Relaxed structures from a DFT study of these cases:
- a 2-atom Co cluster on TiN(111), with a full layer of F in the places of the next N
- a single Co adatom on TiN(111), with a full layer of F in the places of the next N
- a 3-atom Co cluster on TiN(111), with a full layer of F in the places of the next N
- a 4-atom Co cluster on TiN(111), with a full layer of F in the places of the next N
- a 5-atom Co cluster on TiN(111), with a full layer of F in the places of the next N
- a 6-atom Co cluster on TiN(111), with a full layer of F in the places of the next N

They can include metastable forms and reference structures, such as a clean host or a free molecule. Learned potentials proposed many of the starting structures, and made any amorphous part.

A slab (Co2F12N36O12Ti48, net moment 4.6 μB), relaxed in r2SCAN+rVV10 with the first 48 atoms held:
110
Lattice="10.3475 0 0 -5.1737 8.9612 0 0 0 27.9" pbc="T T F"
O 1.725 0 2
O 6.898 0 2
O -0.862 1.494 2
O 4.311 1.494 2
O 1.725 2.987 2
O 6.898 2.987 2
O -0.862 4.481 2
O 4.311 4.481 2
O -3.449 5.974 2
O 1.725 5.974 2
O -0.862 7.468 2
O 4.311 7.468 2
Ti 3.449 0 2.95
Ti 8.623 0 2.95
Ti 0.862 1.494 2.95
Ti 6.036 1.494 2.95
Ti -1.725 2.987 2.95
Ti 3.449 2.987 2.95
Ti 0.862 4.481 2.95
Ti 6.036 4.481 2.95
Ti -1.725 5.974 2.95
Ti 3.449 5.974 2.95
Ti -4.312 7.468 2.95
Ti 0.862 7.468 2.95
N 0 0 4.17
N 5.174 0 4.17
N 2.587 1.494 4.17
N 7.761 1.494 4.17
N 0 2.987 4.17
N 5.174 2.987 4.17
N -2.587 4.481 4.17
N 2.587 4.481 4.17
N 0 5.974 4.17
N 5.174 5.974 4.17
N -2.587 7.468 4.17
N 2.587 7.468 4.17
Ti 1.725 0 5.389
Ti 6.898 0 5.389
Ti -0.862 1.494 5.389
Ti 4.311 1.494 5.389
Ti 1.725 2.987 5.389
Ti 6.898 2.987 5.389
Ti -0.862 4.481 5.389
Ti 4.311 4.481 5.389
Ti -3.449 5.974 5.389
Ti 1.725 5.974 5.389
Ti -0.862 7.468 5.389
Ti 4.311 7.468 5.389
N 8.619 0.002 6.622
N 0.863 1.495 6.633
N 6.041 1.494 6.626
N 3.449 2.989 6.623
N 8.621 2.985 6.624
N 0.864 4.482 6.626
N 6.036 4.479 6.634
N -1.726 5.977 6.623
N 3.446 5.971 6.623
N -4.308 7.466 6.624
N 0.863 7.467 6.634
N -1.725 8.958 6.624
Ti 5.168 0.009 7.869
Ti 2.599 1.493 7.872
Ti 7.766 1.493 7.874
Ti -0.008 2.996 7.878
Ti 5.167 2.978 7.878
Ti -2.576 4.482 7.87
Ti 2.587 4.478 7.867
Ti -0.009 5.968 7.878
Ti 5.166 5.978 7.873
Ti -2.585 7.468 7.872
Ti 2.597 7.467 7.877
Ti 5.165 8.951 7.861
N 4.314 1.5 9.027
N -0.864 4.481 9.033
N 4.3 7.466 9.019
N 6.918 0.008 9.109
N 9.468 1.496 9.094
N 1.73 2.997 9.102
N 6.903 2.976 9.105
N 4.295 4.473 9.101
N -3.444 5.988 9.105
N 1.731 5.963 9.106
N -0.877 7.465 9.102
N -3.44 8.95 9.105
Ti 0.847 1.499 10.145
Ti 3.503 0.05 10.163
Ti 5.979 1.484 10.181
Ti 3.481 2.945 10.181
Ti -1.7 3.037 10.179
Ti 0.806 4.483 10.18
Ti 6.032 4.482 10.173
Ti -1.691 5.916 10.181
Ti 3.484 6.016 10.178
Ti 0.854 7.472 10.173
Ti 5.959 7.461 10.155
Ti 3.491 8.917 10.183
F 7.77 1.488 11.373
F 2.587 4.477 11.374
F -2.629 7.515 11.423
F 2.576 7.47 11.447
F 2.524 1.437 11.509
F 0.017 2.954 11.457
F 5.185 2.999 11.456
F 7.741 4.482 11.455
F 0.008 5.99 11.459
F 5.192 5.972 11.462
F 0.008 8.944 11.467
F 0.127 0.011 11.574
Co -3.457 8.914 13.07
Co -2.468 8.808 14.966

A slab (Co2F12N36O12Ti48, net moment 4.6 μB), relaxed in r2SCAN+rVV10 with the first 48 atoms held:
110
Lattice="10.3475 0 0 -5.1737 8.9612 0 0 0 27.9" pbc="T T F"
O 1.725 0 2
O 6.898 0 2
O -0.862 1.494 2
O 4.311 1.494 2
O 1.725 2.987 2
O 6.898 2.987 2
O -0.862 4.481 2
O 4.311 4.481 2
O -3.449 5.974 2
O 1.725 5.974 2
O -0.862 7.468 2
O 4.311 7.468 2
Ti 3.449 0 2.95
Ti 8.623 0 2.95
Ti 0.862 1.494 2.95
Ti 6.036 1.494 2.95
Ti -1.725 2.987 2.95
Ti 3.449 2.987 2.95
Ti 0.862 4.481 2.95
Ti 6.036 4.481 2.95
Ti -1.725 5.974 2.95
Ti 3.449 5.974 2.95
Ti -4.312 7.468 2.95
Ti 0.862 7.468 2.95
N 0 0 4.17
N 5.174 0 4.17
N 2.587 1.494 4.17
N 7.761 1.494 4.17
N 0 2.987 4.17
N 5.174 2.987 4.17
N -2.587 4.481 4.17
N 2.587 4.481 4.17
N 0 5.974 4.17
N 5.174 5.974 4.17
N -2.587 7.468 4.17
N 2.587 7.468 4.17
Ti 1.725 0 5.389
Ti 6.898 0 5.389
Ti -0.862 1.494 5.389
Ti 4.311 1.494 5.389
Ti 1.725 2.987 5.389
Ti 6.898 2.987 5.389
Ti -0.862 4.481 5.389
Ti 4.311 4.481 5.389
Ti -3.449 5.974 5.389
Ti 1.725 5.974 5.389
Ti -0.862 7.468 5.389
Ti 4.311 7.468 5.389
N 0.859 1.495 6.623
N 6.035 1.489 6.624
N -1.72 2.987 6.624
N 3.449 2.987 6.634
N 0.86 4.479 6.625
N 6.035 4.483 6.623
N -1.725 5.972 6.634
N 3.451 5.974 6.625
N 0.86 7.47 6.624
N 6.033 7.463 6.624
N -1.721 8.959 6.624
N 3.45 8.96 6.634
Ti 2.579 1.482 7.868
Ti 7.756 1.502 7.872
Ti 0.004 2.985 7.871
Ti 5.187 2.987 7.868
Ti 2.58 4.49 7.878
Ti 7.755 4.47 7.878
Ti 0.011 5.976 7.874
Ti 5.172 5.97 7.87
Ti -2.594 7.473 7.872
Ti 2.578 7.46 7.876
Ti -5.163 8.96 7.876
Ti 0 8.96 7.871
N 6.903 2.993 9.021
N 1.723 5.975 9.032
N -3.458 8.959 9.019
N 6.883 0 9.104
N -0.844 1.502 9.108
N 4.319 1.48 9.105
N 1.708 2.988 9.096
N -0.857 4.468 9.106
N 4.318 4.493 9.1
N 6.881 5.963 9.106
N -0.856 7.481 9.106
N 4.318 7.456 9.106
Ti 3.439 2.995 10.144
Ti 8.619 0.002 10.172
Ti 0.9 1.444 10.184
Ti 6.086 1.549 10.162
Ti 8.564 2.98 10.18
Ti 6.066 4.428 10.182
Ti 0.89 4.532 10.181
Ti -1.727 5.976 10.172
Ti 3.39 5.977 10.181
Ti 0.897 7.41 10.182
Ti -4.275 7.514 10.181
Ti -1.802 8.95 10.162
F 5.14 0.056 11.415
F 0.007 2.982 11.37
F 5.173 5.966 11.37
F 2.697 1.513 11.546
F 7.764 1.475 11.462
F 5.103 2.902 11.537
F 2.605 4.446 11.459
F -2.578 4.493 11.454
F -0.02 5.974 11.457
F -2.573 7.455 11.462
F 2.596 7.484 11.459
F 5.158 8.96 11.452
Co 4.295 1.522 13.085
Co 4.65 1.071 15.137

A slab (Co2F12N36O12Ti48, net moment 2.6 μB), relaxed in r2SCAN+rVV10 with the first 48 atoms held:
110
Lattice="10.3475 0 0 -5.1737 8.9612 0 0 0 27.9" pbc="T T F"
O 1.725 0 2
O 6.898 0 2
O -0.862 1.494 2
O 4.311 1.494 2
O 1.725 2.987 2
O 6.898 2.987 2
O -0.862 4.481 2
O 4.311 4.481 2
O -3.449 5.974 2
O 1.725 5.974 2
O -0.862 7.468 2
O 4.311 7.468 2
Ti 3.449 0 2.95
Ti 8.623 0 2.95
Ti 0.862 1.494 2.95
Ti 6.036 1.494 2.95
Ti -1.725 2.987 2.95
Ti 3.449 2.987 2.95
Ti 0.862 4.481 2.95
Ti 6.036 4.481 2.95
Ti -1.725 5.974 2.95
Ti 3.449 5.974 2.95
Ti -4.312 7.468 2.95
Ti 0.862 7.468 2.95
N 0 0 4.17
N 5.174 0 4.17
N 2.587 1.494 4.17
N 7.761 1.494 4.17
N 0 2.987 4.17
N 5.174 2.987 4.17
N -2.587 4.481 4.17
N 2.587 4.481 4.17
N 0 5.974 4.17
N 5.174 5.974 4.17
N -2.587 7.468 4.17
N 2.587 7.468 4.17
Ti 1.725 0 5.389
Ti 6.898 0 5.389
Ti -0.862 1.494 5.389
Ti 4.311 1.494 5.389
Ti 1.725 2.987 5.389
Ti 6.898 2.987 5.389
Ti -0.862 4.481 5.389
Ti 4.311 4.481 5.389
Ti -3.449 5.974 5.389
Ti 1.725 5.974 5.389
Ti -0.862 7.468 5.389
Ti 4.311 7.468 5.389
N 8.625 0.021 6.614
N 0.865 1.498 6.628
N 6.026 1.49 6.625
N 3.442 2.986 6.621
N 8.618 2.988 6.622
N 0.865 4.474 6.62
N 6.037 4.476 6.626
N -1.723 5.963 6.625
N 3.451 5.977 6.603
N -4.295 7.479 6.614
N 0.858 7.467 6.626
N -1.722 8.958 6.622
Ti 2.601 4.506 7.849
Ti 5.177 5.997 7.827
Ti 2.605 7.482 7.827
Ti 2.616 1.481 7.87
Ti 7.749 1.516 7.866
Ti -0.026 3.006 7.87
Ti 5.163 2.98 7.853
Ti 7.758 4.461 7.892
Ti -0.001 5.961 7.853
Ti -2.562 7.469 7.866
Ti -0.016 8.949 7.892
Ti 5.17 8.955 7.856
N 4.322 7.486 8.991
N 6.892 0.012 9.055
N 4.282 1.489 9.103
N 9.461 1.511 9.113
N 1.726 2.989 9.058
N 6.94 2.99 9.119
N -0.852 4.453 9.103
N 4.283 4.467 9.068
N 1.727 5.943 9.068
N -3.436 5.975 9.055
N -0.881 7.506 9.119
N -3.422 8.949 9.113
Ti 5.994 4.489 10.122
Ti 3.49 6.045 10.114
Ti 0.89 7.435 10.122
Ti 5.999 7.441 10.133
Ti 3.444 8.916 10.133
Ti 0.874 1.514 10.207
Ti 6.006 1.518 10.151
Ti -1.688 5.96 10.151
Ti 3.368 2.929 10.282
Ti 0.852 4.381 10.282
Ti 3.427 0.083 10.398
Ti -1.642 3.009 10.397
F 7.684 1.359 11.341
F -2.666 7.334 11.341
F 5.194 3.031 11.411
F 7.605 4.64 11.354
F 2.709 4.691 11.352
F 0.027 6.013 11.411
F 5.164 5.974 11.386
F 2.592 7.459 11.386
F 0.216 8.907 11.354
F 5.113 8.857 11.379
Co 2.325 1.787 12.053
Co 0.384 2.907 12.054
F 3.349 0.355 12.478
F -1.367 3.079 12.478

A slab (Co2F12N36O12Ti48, net moment 4.4 μB), relaxed in RPBE with the first 48 atoms held:
110
Lattice="10.3475 0 0 -5.1737 8.9612 0 0 0 27.9" pbc="T T F"
O 1.725 0 2
O 6.898 0 2
O -0.862 1.494 2
O 4.311 1.494 2
O 1.725 2.987 2
O 6.898 2.987 2
O -0.862 4.481 2
O 4.311 4.481 2
O -3.449 5.974 2
O 1.725 5.974 2
O -0.862 7.468 2
O 4.311 7.468 2
Ti 3.449 0 2.95
Ti 8.623 0 2.95
Ti 0.862 1.494 2.95
Ti 6.036 1.494 2.95
Ti -1.725 2.987 2.95
Ti 3.449 2.987 2.95
Ti 0.862 4.481 2.95
Ti 6.036 4.481 2.95
Ti -1.725 5.974 2.95
Ti 3.449 5.974 2.95
Ti -4.312 7.468 2.95
Ti 0.862 7.468 2.95
N 0 0 4.17
N 5.174 0 4.17
N 2.587 1.494 4.17
N 7.761 1.494 4.17
N 0 2.987 4.17
N 5.174 2.987 4.17
N -2.587 4.481 4.17
N 2.587 4.481 4.17
N 0 5.974 4.17
N 5.174 5.974 4.17
N -2.587 7.468 4.17
N 2.587 7.468 4.17
Ti 1.725 0 5.389
Ti 6.898 0 5.389
Ti -0.862 1.494 5.389
Ti 4.311 1.494 5.389
Ti 1.725 2.987 5.389
Ti 6.898 2.987 5.389
Ti -0.862 4.481 5.389
Ti 4.311 4.481 5.389
Ti -3.449 5.974 5.389
Ti 1.725 5.974 5.389
Ti -0.862 7.468 5.389
Ti 4.311 7.468 5.389
N 3.451 0 6.659
N 8.623 0 6.668
N 0.861 1.497 6.658
N 6.034 1.49 6.658
N -1.721 2.986 6.659
N 3.449 2.987 6.668
N 0.862 4.478 6.658
N 6.034 4.483 6.659
N -1.724 5.975 6.668
N 3.453 5.975 6.659
N 0.861 7.469 6.659
N 6.034 7.466 6.658
Ti 0.012 0.001 7.917
Ti 5.174 0 7.92
Ti 2.581 1.484 7.923
Ti 7.752 1.502 7.924
Ti 0 2.992 7.93
Ti 5.185 2.984 7.925
Ti 2.582 4.491 7.918
Ti 7.754 4.469 7.913
Ti 0.011 5.97 7.925
Ti 5.178 5.977 7.931
Ti -2.596 7.475 7.925
Ti 2.582 7.457 7.923
N 1.724 0 9.105
N 6.898 2.986 9.107
N 1.725 5.974 9.106
N 6.887 0 9.178
N -0.862 1.509 9.184
N 4.317 1.484 9.178
N 1.714 2.987 9.178
N -0.857 4.473 9.181
N 4.324 4.488 9.184
N 6.889 5.976 9.181
N -0.86 7.472 9.183
N 4.317 7.458 9.178
Ti 3.392 0.008 10.276
Ti 0.893 1.442 10.277
Ti 6.063 1.54 10.275
Ti 3.443 2.984 10.271
Ti 8.569 2.99 10.273
Ti 6.066 4.435 10.274
Ti 0.897 4.528 10.276
Ti -1.724 5.976 10.265
Ti 3.388 5.975 10.278
Ti 0.897 7.423 10.276
Ti -4.288 7.522 10.276
Ti 3.448 8.955 10.271
F -0.009 2.991 11.526
F 5.182 5.969 11.526
F 0 8.96 11.521
F 10.331 0.001 11.608
F 2.593 1.507 11.612
F 7.771 1.49 11.61
F 5.163 2.992 11.61
F 2.596 4.468 11.609
F -0.026 5.97 11.609
F -2.578 7.443 11.609
F 2.595 7.481 11.612
F -2.585 4.489 11.786
Co 7.706 4.483 13.936
Co 7.578 4.423 15.94

A slab (Co2F12N36O12Ti48, net moment 4.4 μB), relaxed in RPBE with the first 48 atoms held:
110
Lattice="10.3475 0 0 -5.1737 8.9612 0 0 0 27.9" pbc="T T F"
O 1.725 0 2
O 6.898 0 2
O -0.862 1.494 2
O 4.311 1.494 2
O 1.725 2.987 2
O 6.898 2.987 2
O -0.862 4.481 2
O 4.311 4.481 2
O -3.449 5.974 2
O 1.725 5.974 2
O -0.862 7.468 2
O 4.311 7.468 2
Ti 3.449 0 2.95
Ti 8.623 0 2.95
Ti 0.862 1.494 2.95
Ti 6.036 1.494 2.95
Ti -1.725 2.987 2.95
Ti 3.449 2.987 2.95
Ti 0.862 4.481 2.95
Ti 6.036 4.481 2.95
Ti -1.725 5.974 2.95
Ti 3.449 5.974 2.95
Ti -4.312 7.468 2.95
Ti 0.862 7.468 2.95
N 0 0 4.17
N 5.174 0 4.17
N 2.587 1.494 4.17
N 7.761 1.494 4.17
N 0 2.987 4.17
N 5.174 2.987 4.17
N -2.587 4.481 4.17
N 2.587 4.481 4.17
N 0 5.974 4.17
N 5.174 5.974 4.17
N -2.587 7.468 4.17
N 2.587 7.468 4.17
Ti 1.725 0 5.389
Ti 6.898 0 5.389
Ti -0.862 1.494 5.389
Ti 4.311 1.494 5.389
Ti 1.725 2.987 5.389
Ti 6.898 2.987 5.389
Ti -0.862 4.481 5.389
Ti 4.311 4.481 5.389
Ti -3.449 5.974 5.389
Ti 1.725 5.974 5.389
Ti -0.862 7.468 5.389
Ti 4.311 7.468 5.389
N 8.62 0.003 6.658
N 0.863 1.494 6.668
N 6.04 1.494 6.659
N 3.447 2.989 6.659
N 8.621 2.985 6.657
N 0.864 4.48 6.659
N 6.036 4.481 6.668
N -1.727 5.978 6.658
N 3.447 5.971 6.658
N -4.308 7.467 6.658
N 0.862 7.467 6.668
N -1.725 8.959 6.658
Ti 5.167 0.011 7.918
Ti 2.598 1.49 7.925
Ti 7.764 1.495 7.93
Ti -0.009 2.995 7.925
Ti 5.168 2.976 7.923
Ti -2.575 4.481 7.919
Ti 2.587 4.481 7.921
Ti -0.007 5.965 7.923
Ti 5.165 5.982 7.923
Ti -2.587 7.471 7.929
Ti 2.598 7.465 7.924
Ti 5.167 8.95 7.915
N 4.312 1.494 9.104
N -0.863 4.481 9.104
N 4.311 7.467 9.103
N 6.912 0.008 9.184
N 9.474 1.495 9.181
N 1.727 2.991 9.184
N 6.904 2.978 9.18
N 4.299 4.48 9.179
N -3.449 5.99 9.184
N 1.73 5.963 9.18
N -0.873 7.467 9.179
N -3.443 8.952 9.182
Ti 3.485 0.049 10.275
Ti 0.86 1.493 10.267
Ti 5.975 1.494 10.277
Ti 3.484 2.94 10.276
Ti -1.699 3.041 10.277
Ti 0.803 4.486 10.277
Ti 6.035 4.477 10.271
Ti -1.693 5.921 10.277
Ti 3.478 6.023 10.276
Ti 0.858 7.465 10.271
Ti 5.978 7.471 10.275
Ti 3.481 8.914 10.276
F 7.77 1.488 11.525
F 2.587 4.48 11.519
F -2.595 7.473 11.524
F 2.562 1.489 11.609
F 0.01 2.962 11.611
F 5.183 3 11.612
F 7.744 4.481 11.608
F 0.007 5.988 11.612
F 5.184 5.969 11.612
F 2.577 7.474 11.61
F 0.009 8.947 11.609
F 0.019 0.01 11.788
Co 0.167 0 13.943
Co -4.788 8.889 15.939

A slab (Co3F12N36O12Ti48, net moment 6 μB), relaxed in r2SCAN+rVV10 with the first 48 atoms held:
111
Lattice="10.3475 0 0 -5.1737 8.9612 0 0 0 27.9" pbc="T T F"
O 1.725 0 2
O 6.898 0 2
O -0.862 1.494 2
O 4.311 1.494 2
O 1.725 2.987 2
O 6.898 2.987 2
O -0.862 4.481 2
O 4.311 4.481 2
O -3.449 5.974 2
O 1.725 5.974 2
O -0.862 7.468 2
O 4.311 7.468 2
Ti 3.449 0 2.95
Ti 8.623 0 2.95
Ti 0.862 1.494 2.95
Ti 6.036 1.494 2.95
Ti -1.725 2.987 2.95
Ti 3.449 2.987 2.95
Ti 0.862 4.481 2.95
Ti 6.036 4.481 2.95
Ti -1.725 5.974 2.95
Ti 3.449 5.974 2.95
Ti -4.312 7.468 2.95
Ti 0.862 7.468 2.95
N 0 0 4.17
N 5.174 0 4.17
N 2.587 1.494 4.17
N 7.761 1.494 4.17
N 0 2.987 4.17
N 5.174 2.987 4.17
N -2.587 4.481 4.17
N 2.587 4.481 4.17
N 0 5.974 4.17
N 5.174 5.974 4.17
N -2.587 7.468 4.17
N 2.587 7.468 4.17
Ti 1.725 0 5.389
Ti 6.898 0 5.389
Ti -0.862 1.494 5.389
Ti 4.311 1.494 5.389
Ti 1.725 2.987 5.389
Ti 6.898 2.987 5.389
Ti -0.862 4.481 5.389
Ti 4.311 4.481 5.389
Ti -3.449 5.974 5.389
Ti 1.725 5.974 5.389
Ti -0.862 7.468 5.389
Ti 4.311 7.468 5.389
N 3.451 0.003 6.635
N 8.627 0.002 6.624
N 0.861 1.492 6.621
N 6.035 1.5 6.625
N -1.724 2.99 6.636
N 3.454 2.988 6.623
N 0.859 4.487 6.625
N 6.036 4.48 6.621
N -1.72 5.975 6.624
N 3.452 5.979 6.636
N -4.311 7.473 6.626
N 0.862 7.467 6.621
Ti 0.002 0.005 7.868
Ti 2.58 1.504 7.869
Ti 7.759 1.484 7.869
Ti 0.011 2.984 7.87
Ti 5.172 2.995 7.87
Ti -2.593 4.493 7.87
Ti 2.582 4.471 7.861
Ti 0 5.985 7.869
Ti 5.188 5.972 7.872
Ti -2.584 7.457 7.872
Ti 2.579 7.481 7.869
Ti 0.014 8.96 7.866
N 6.903 0.009 9.011
N 1.729 2.974 9.007
N 6.896 5.973 9.018
N 1.708 0.005 9.103
N 4.311 1.515 9.117
N 9.489 1.476 9.103
N 6.885 2.987 9.107
N -0.852 4.498 9.121
N 4.327 4.465 9.093
N 1.707 5.989 9.113
N -0.852 7.457 9.115
N 4.319 7.479 9.119
Ti 3.431 0 10.158
Ti 8.556 0.018 10.183
Ti 6.077 1.448 10.176
Ti 0.88 1.557 10.177
Ti 3.374 3.015 10.186
Ti 8.626 2.977 10.174
Ti 0.92 4.405 10.163
Ti 6.067 4.54 10.18
Ti 3.46 5.946 10.156
Ti -1.81 5.984 10.18
Ti -4.265 7.413 10.185
Ti 0.89 7.545 10.156
F 10.344 0.001 11.365
F 5.17 2.991 11.367
F 0.081 5.949 11.431
F 2.6 1.479 11.457
F 7.764 1.518 11.486
F -0.015 3.006 11.465
F -2.567 4.468 11.458
F 2.558 4.559 11.53
F 5.146 5.981 11.464
F 2.583 7.361 11.527
F -2.546 7.504 11.498
F 5.072 0.097 11.601
Co 1.311 6.567 13.097
Co 0.031 8.397 13.494
Co 1.084 7.35 15.178

A slab (Co3F12N36O12Ti48, net moment 6.1 μB), relaxed in r2SCAN+rVV10 with the first 48 atoms held:
111
Lattice="10.3475 0 0 -5.1737 8.9612 0 0 0 27.9" pbc="T T F"
O 1.725 0 2
O 6.898 0 2
O -0.862 1.494 2
O 4.311 1.494 2
O 1.725 2.987 2
O 6.898 2.987 2
O -0.862 4.481 2
O 4.311 4.481 2
O -3.449 5.974 2
O 1.725 5.974 2
O -0.862 7.468 2
O 4.311 7.468 2
Ti 3.449 0 2.95
Ti 8.623 0 2.95
Ti 0.862 1.494 2.95
Ti 6.036 1.494 2.95
Ti -1.725 2.987 2.95
Ti 3.449 2.987 2.95
Ti 0.862 4.481 2.95
Ti 6.036 4.481 2.95
Ti -1.725 5.974 2.95
Ti 3.449 5.974 2.95
Ti -4.312 7.468 2.95
Ti 0.862 7.468 2.95
N 0 0 4.17
N 5.174 0 4.17
N 2.587 1.494 4.17
N 7.761 1.494 4.17
N 0 2.987 4.17
N 5.174 2.987 4.17
N -2.587 4.481 4.17
N 2.587 4.481 4.17
N 0 5.974 4.17
N 5.174 5.974 4.17
N -2.587 7.468 4.17
N 2.587 7.468 4.17
Ti 1.725 0 5.389
Ti 6.898 0 5.389
Ti -0.862 1.494 5.389
Ti 4.311 1.494 5.389
Ti 1.725 2.987 5.389
Ti 6.898 2.987 5.389
Ti -0.862 4.481 5.389
Ti 4.311 4.481 5.389
Ti -3.449 5.974 5.389
Ti 1.725 5.974 5.389
Ti -0.862 7.468 5.389
Ti 4.311 7.468 5.389
N 3.454 0.002 6.625
N 8.623 0 6.636
N 0.859 1.496 6.625
N 6.035 1.491 6.624
N -1.722 2.987 6.624
N 3.449 2.987 6.636
N 0.858 4.478 6.624
N 6.035 4.483 6.624
N -1.725 5.974 6.636
N 3.454 5.972 6.625
N 0.862 7.473 6.625
N 6.035 7.463 6.624
Ti 5.175 0.003 7.869
Ti 2.579 1.482 7.871
Ti 7.756 1.502 7.87
Ti -0.004 2.986 7.869
Ti 5.184 2.988 7.871
Ti 2.579 4.492 7.868
Ti 7.755 4.472 7.872
Ti 0.013 5.976 7.869
Ti 5.175 5.97 7.869
Ti -2.592 7.48 7.869
Ti 2.581 7.455 7.87
Ti -5.16 8.96 7.869
N 1.725 0 9.016
N 6.898 2.987 8.992
N 1.725 5.974 9.014
N 6.884 0.012 9.119
N -0.865 1.512 9.117
N 4.328 1.488 9.119
N 1.695 2.987 9.099
N -0.865 4.462 9.119
N 4.329 4.488 9.116
N 6.884 5.963 9.119
N 4.326 7.442 9.1
N -0.847 7.494 9.097
Ti 3.377 0.007 10.18
Ti 0.89 1.427 10.18
Ti 6.078 1.569 10.195
Ti 3.416 2.99 10.155
Ti 8.537 2.986 10.195
Ti 6.079 4.407 10.195
Ti 0.892 4.547 10.179
Ti -1.707 6.005 10.155
Ti 3.377 5.965 10.179
Ti 0.905 7.408 10.179
Ti -4.269 7.527 10.18
Ti 3.467 8.933 10.155
F 5.186 0.015 11.375
F -0.02 2.99 11.375
F 5.18 5.955 11.375
F 2.589 1.519 11.471
F 2.59 4.457 11.477
F -0.023 5.983 11.476
F -2.566 7.453 11.474
F 2.606 7.483 11.474
F 5.151 8.95 11.474
F 7.846 1.331 11.579
F 4.991 2.994 11.579
F -2.49 4.635 11.577
Co 7.431 1.809 13.529
Co 5.611 3.114 13.53
Co 7.652 4.036 13.527

A slab (Co3F12N36O12Ti48, net moment 6.2 μB), relaxed in r2SCAN+rVV10 with the first 48 atoms held:
111
Lattice="10.3475 0 0 -5.1737 8.9612 0 0 0 27.9" pbc="T T F"
O 1.725 0 2
O 6.898 0 2
O -0.862 1.494 2
O 4.311 1.494 2
O 1.725 2.987 2
O 6.898 2.987 2
O -0.862 4.481 2
O 4.311 4.481 2
O -3.449 5.974 2
O 1.725 5.974 2
O -0.862 7.468 2
O 4.311 7.468 2
Ti 3.449 0 2.95
Ti 8.623 0 2.95
Ti 0.862 1.494 2.95
Ti 6.036 1.494 2.95
Ti -1.725 2.987 2.95
Ti 3.449 2.987 2.95
Ti 0.862 4.481 2.95
Ti 6.036 4.481 2.95
Ti -1.725 5.974 2.95
Ti 3.449 5.974 2.95
Ti -4.312 7.468 2.95
Ti 0.862 7.468 2.95
N 0 0 4.17
N 5.174 0 4.17
N 2.587 1.494 4.17
N 7.761 1.494 4.17
N 0 2.987 4.17
N 5.174 2.987 4.17
N -2.587 4.481 4.17
N 2.587 4.481 4.17
N 0 5.974 4.17
N 5.174 5.974 4.17
N -2.587 7.468 4.17
N 2.587 7.468 4.17
Ti 1.725 0 5.389
Ti 6.898 0 5.389
Ti -0.862 1.494 5.389
Ti 4.311 1.494 5.389
Ti 1.725 2.987 5.389
Ti 6.898 2.987 5.389
Ti -0.862 4.481 5.389
Ti 4.311 4.481 5.389
Ti -3.449 5.974 5.389
Ti 1.725 5.974 5.389
Ti -0.862 7.468 5.389
Ti 4.311 7.468 5.389
N 3.446 -0.001 6.626
N 8.621 0.003 6.62
N 0.865 1.494 6.636
N 6.038 1.496 6.625
N -1.724 2.985 6.624
N 3.447 2.99 6.629
N 0.869 4.481 6.627
N 6.035 4.478 6.636
N -1.726 5.977 6.621
N 3.445 5.968 6.626
N -4.309 7.466 6.624
N 0.861 7.469 6.635
Ti 5.166 0.011 7.87
Ti 2.6 1.496 7.878
Ti 7.764 1.496 7.866
Ti 0.001 2.997 7.874
Ti 5.164 2.978 7.877
Ti -2.575 4.479 7.868
Ti 2.591 4.476 7.878
Ti -0.007 5.967 7.869
Ti 5.164 5.977 7.874
Ti -2.588 7.467 7.867
Ti 2.597 7.469 7.868
Ti 5.169 8.952 7.865
N 4.312 1.493 9.027
N -0.873 4.48 9.007
N 4.318 7.478 9.004
N 6.907 0.013 9.1
N 9.465 1.492 9.095
N 1.743 2.999 9.139
N 6.908 2.975 9.107
N 4.292 4.473 9.134
N -3.438 5.988 9.101
N 1.732 5.961 9.11
N -0.877 7.468 9.098
N -3.441 8.947 9.107
Ti 3.492 0.035 10.174
Ti 0.832 1.482 10.156
Ti 5.984 1.478 10.17
Ti 3.493 2.922 10.196
Ti -1.686 3.042 10.179
Ti 0.765 4.49 10.171
Ti 6.053 4.494 10.163
Ti -1.683 5.918 10.179
Ti 3.493 6.063 10.164
Ti 0.857 7.471 10.17
Ti 5.967 7.466 10.18
Ti 3.484 8.901 10.177
F 7.764 1.49 11.372
F -2.586 7.464 11.372
F 0.008 0.02 11.474
F 0.028 2.962 11.484
F 7.744 4.484 11.468
F 2.526 4.603 11.454
F 5.172 5.945 11.483
F 0.016 5.994 11.475
F 2.567 7.463 11.472
F 0.016 8.946 11.487
F 2.474 1.353 11.562
F 5.361 2.998 11.573
Co 2.902 4.229 13.443
Co 2.646 2.009 13.504
Co 4.7 2.902 13.52
